Relaxed structures: Mn6BGe2

A uniaxial stress strained Mn6BGe2 along [11-20]. Positive strain is tensile. Indices refer to the conventional cell of the ordered crystal (P-62m). The atoms and the rest of the lattice relaxed, so that the only stress is the imposed one.

Mn6BGe2 (P-62m), spin-polarized, relaxed in PBEsol (GPAW):
{"group": "P-62m", "cell": {"a": 6.313, "c": 2.898}, "sites": [["B", "1b", 0, 0, 0.5], ["Ge", "2c", "1/3", "2/3", 0], ["Mn", "3f", 0, 0.2364, 0], ["Mn", "3g", 0, 0.6216, 0.5]]}

Mn6BGe2 (P-62m), +0.5% uniaxial strain along [11-20], spin-polarized, relaxed in r2SCAN (VASP):
{"group": "Amm2", "cell": {"a": 3.169, "b": 11.207, "c": 6.503}, "sites": [["B", "2b", 0.5, 0, 0.9997], ["Ge", "4d", 0, 0.1665, 0.5001], ["Mn", "2a", 0, 0, 0.7657], ["Mn", "2b", 0.5, 0, 0.3888], ["Mn", "4d", 0, 0.1174, 0.1174], ["Mn", "4e", 0.5, 0.1947, 0.8054]]}

Mn6BGe2 (P-62m), +0.5% uniaxial strain along [11-20], spin-polarized, relaxed in PBEsol (GPAW):
{"group": "Amm2", "cell": {"a": 2.892, "b": 10.919, "c": 6.344}, "sites": [["B", "2b", 0.5, 0, 0.9994], ["Ge", "4d", 0, 0.1665, 0.5004], ["Mn", "2a", 0, 0, 0.764], ["Mn", "2b", 0.5, 0, 0.3771], ["Mn", "4d", 0, 0.1183, 0.1184], ["Mn", "4e", 0.5, 0.1894, 0.8109]]}

Mn6BGe2 (P-62m), +1% uniaxial strain along [11-20], spin-polarized, relaxed in r2SCAN (VASP):
{"group": "Amm2", "cell": {"a": 3.161, "b": 11.204, "c": 6.536}, "sites": [["B", "2b", 0.5, 0, 0.9993], ["Ge", "4d", 0, 0.1664, 0.5002], ["Mn", "2a", 0, 0, 0.766], ["Mn", "2b", 0.5, 0, 0.3884], ["Mn", "4d", 0, 0.1175, 0.1174], ["Mn", "4e", 0.5, 0.1949, 0.8055]]}

Mn6BGe2 (P-62m), +1% uniaxial strain along [11-20], spin-polarized, relaxed in PBEsol (GPAW):
{"group": "Amm2", "cell": {"a": 2.887, "b": 10.905, "c": 6.376}, "sites": [["B", "2b", 0.5, 0, 0.9987], ["Ge", "4d", 0, 0.1662, 0.5009], ["Mn", "2a", 0, 0, 0.7643], ["Mn", "2b", 0.5, 0, 0.3757], ["Mn", "4d", 0, 0.1183, 0.1186], ["Mn", "4e", 0.5, 0.1896, 0.8111]]}

Mn6BGe2 (P-62m), +1.5% uniaxial strain along [11-20], spin-polarized, relaxed in r2SCAN (VASP):
{"group": "Amm2", "cell": {"a": 3.154, "b": 11.201, "c": 6.568}, "sites": [["B", "2b", 0.5, 0, 0.9989], ["Ge", "4d", 0, 0.1662, 0.5004], ["Mn", "2a", 0, 0, 0.7663], ["Mn", "2b", 0.5, 0, 0.3881], ["Mn", "4d", 0, 0.1175, 0.1174], ["Mn", "4e", 0.5, 0.195, 0.8055]]}

Mn6BGe2 (P-62m), +1.5% uniaxial strain along [11-20], spin-polarized, relaxed in PBEsol (GPAW):
{"group": "Amm2", "cell": {"a": 2.881, "b": 10.89, "c": 6.407}, "sites": [["B", "2b", 0.5, 0, 0.9982], ["Ge", "4d", 0, 0.166, 0.5014], ["Mn", "2a", 0, 0, 0.7647], ["Mn", "2b", 0.5, 0, 0.3743], ["Mn", "4d", 0, 0.1184, 0.1188], ["Mn", "4e", 0.5, 0.1899, 0.8113]]}

Mn6BGe2 (P-62m), +1.5% uniaxial strain along [11-20], other dimensions held, spin-polarized, relaxed in r2SCAN (VASP):
{"group": "Amm2", "cell": {"a": 3.177, "b": 11.208, "c": 6.568}, "sites": [["B", "2b", 0.5, 0, 0.9992], ["Ge", "4d", 0, 0.1662, 0.5003], ["Mn", "2a", 0, 0, 0.7668], ["Mn", "2b", 0.5, 0, 0.3879], ["Mn", "4d", 0, 0.1174, 0.1171], ["Mn", "4e", 0.5, 0.195, 0.8056]]}

Mn6BGe2 (P-62m), +1.5% uniaxial strain along [11-20], other dimensions held, spin-polarized, relaxed in PBEsol (GPAW):
{"group": "Amm2", "cell": {"a": 2.898, "b": 10.933, "c": 6.407}, "sites": [["B", "2b", 0.5, 0, 0.9985], ["Ge", "4d", 0, 0.1661, 0.5011], ["Mn", "2a", 0, 0, 0.765], ["Mn", "2b", 0.5, 0, 0.375], ["Mn", "4d", 0, 0.1181, 0.1184], ["Mn", "4e", 0.5, 0.1896, 0.8113]]}
